Relaxed crystal structures

YZrOs4 (P63mc), relaxed in r2SCAN:
{"group": "P6_3mc", "cell": {"a": 5.239, "c": 8.728}, "sites": [["Y", "2b", "1/3", "2/3", 0.063], ["Zr", "2b", "1/3", "2/3", 0.4296], ["Os", "2a", 0, 0, 0.001], ["Os", "6c", 0.8282, 0.1718, 0.2499]]}

YZrRe4 (P63mc), relaxed in r2SCAN:
{"group": "P6_3mc", "cell": {"a": 5.331, "c": 8.755}, "sites": [["Y", "2b", "1/3", "2/3", 0.064], ["Zr", "2b", "1/3", "2/3", 0.4398], ["Re", "2a", 0, 0, 0.0033], ["Re", "6c", 0.8291, 0.1709, 0.2527]]}

YZrRe3Os (P63mc), relaxed in r2SCAN:
{"group": "P6_3mc", "cell": {"a": 5.248, "c": 8.932}, "sites": [["Y", "2b", "1/3", "2/3", 0.064], ["Zr", "2b", "1/3", "2/3", 0.4382], ["Os", "2a", 0, 0, 0.0049], ["Re", "6c", 0.8293, 0.1707, 0.2539]]}

YZrRe3Os (R3m), relaxed in r2SCAN:
{"group": "R3m", "cell": {"a": 5.242, "c": 13.479}, "sites": [["Y", "3a", 0, 0, 0], ["Zr", "3a", 0, 0, 0.2503], ["Os", "3a", 0, 0, 0.6272], ["Re", "9b", 0.166, 0.834, 0.4598]]}

YZrWOs3 (P63mc), relaxed in r2SCAN:
{"group": "P6_3mc", "cell": {"a": 5.443, "c": 8.308}, "sites": [["Y", "2b", "1/3", "2/3", 0.063], ["Zr", "2b", "1/3", "2/3", 0.4388], ["W", "2a", 0, 0, -0.0012], ["Os", "6c", 0.827, 0.173, 0.2488]]}

YZrRe3Os (P-6m2), relaxed in r2SCAN:
{"group": "P-6m2", "cell": {"a": 5.249, "c": 8.93}, "sites": [["Y", "2h", "1/3", "2/3", 0.1888], ["Zr", "2i", "2/3", "1/3", 0.3147], ["Os", "2g", 0, 0, 0.25], ["Re", "3j", 0.8292, 0.1708, 0], ["Re", "3k", 0.1705, 0.8295, 0.5]]}

YZrRe3Ir (P63mc), relaxed in r2SCAN:
{"group": "P6_3mc", "cell": {"a": 5.202, "c": 9.093}, "sites": [["Y", "2b", "1/3", "2/3", 0.064], ["Zr", "2b", "1/3", "2/3", 0.431], ["Ir", "2a", 0, 0, 0.0047], ["Re", "6c", 0.8297, 0.1703, 0.254]]}

YZrRe2Os2 (Cmc21), relaxed in r2SCAN:
{"group": "Cmc2_1", "cell": {"a": 5.106, "b": 9.309, "c": 8.898}, "sites": [["Y", "4a", 0, 0.3328, 0.064], ["Zr", "4a", 0, 0.3376, 0.4345], ["Os", "4a", 0, 0.0014, 0.003], ["Os", "4a", 0, 0.8215, 0.2529], ["Re", "8b", 0.7467, 0.0809, 0.2524]]}

YZrRe2Os2 (C2/m), relaxed in r2SCAN:
{"group": "C2/m", "cell": {"a": 9.298, "b": 5.108, "c": 8.901, "beta": 90}, "sites": [["Y", "4i", 0.3337, 0, 0.0625], ["Zr", "4i", 0.3351, 0, 0.4342], ["Os", "2a", 0, 0, 0], ["Os", "2c", 0, 0, 0.5], ["Os", "4i", 0.8212, 0, 0.2572], ["Re", "8j", 0.0805, 0.7467, 0.2556]]}

YZrRe2Os2 (P3m1), relaxed in r2SCAN:
{"group": "P3m1", "cell": {"a": 5.3, "c": 8.693}, "sites": [["Y", "1b", "1/3", "2/3", 0.064], ["Y", "1c", "2/3", "1/3", 0.9431], ["Zr", "1b", "1/3", "2/3", 0.4319], ["Zr", "1c", "2/3", "1/3", 0.5668], ["Os", "1a", 0, 0, 0.0032], ["Re", "1a", 0, 0, 0.4949], ["Os", "3d", 0.8275, 0.1725, 0.2582], ["Re", "3d", 0.1712, 0.8288, 0.7438]]}
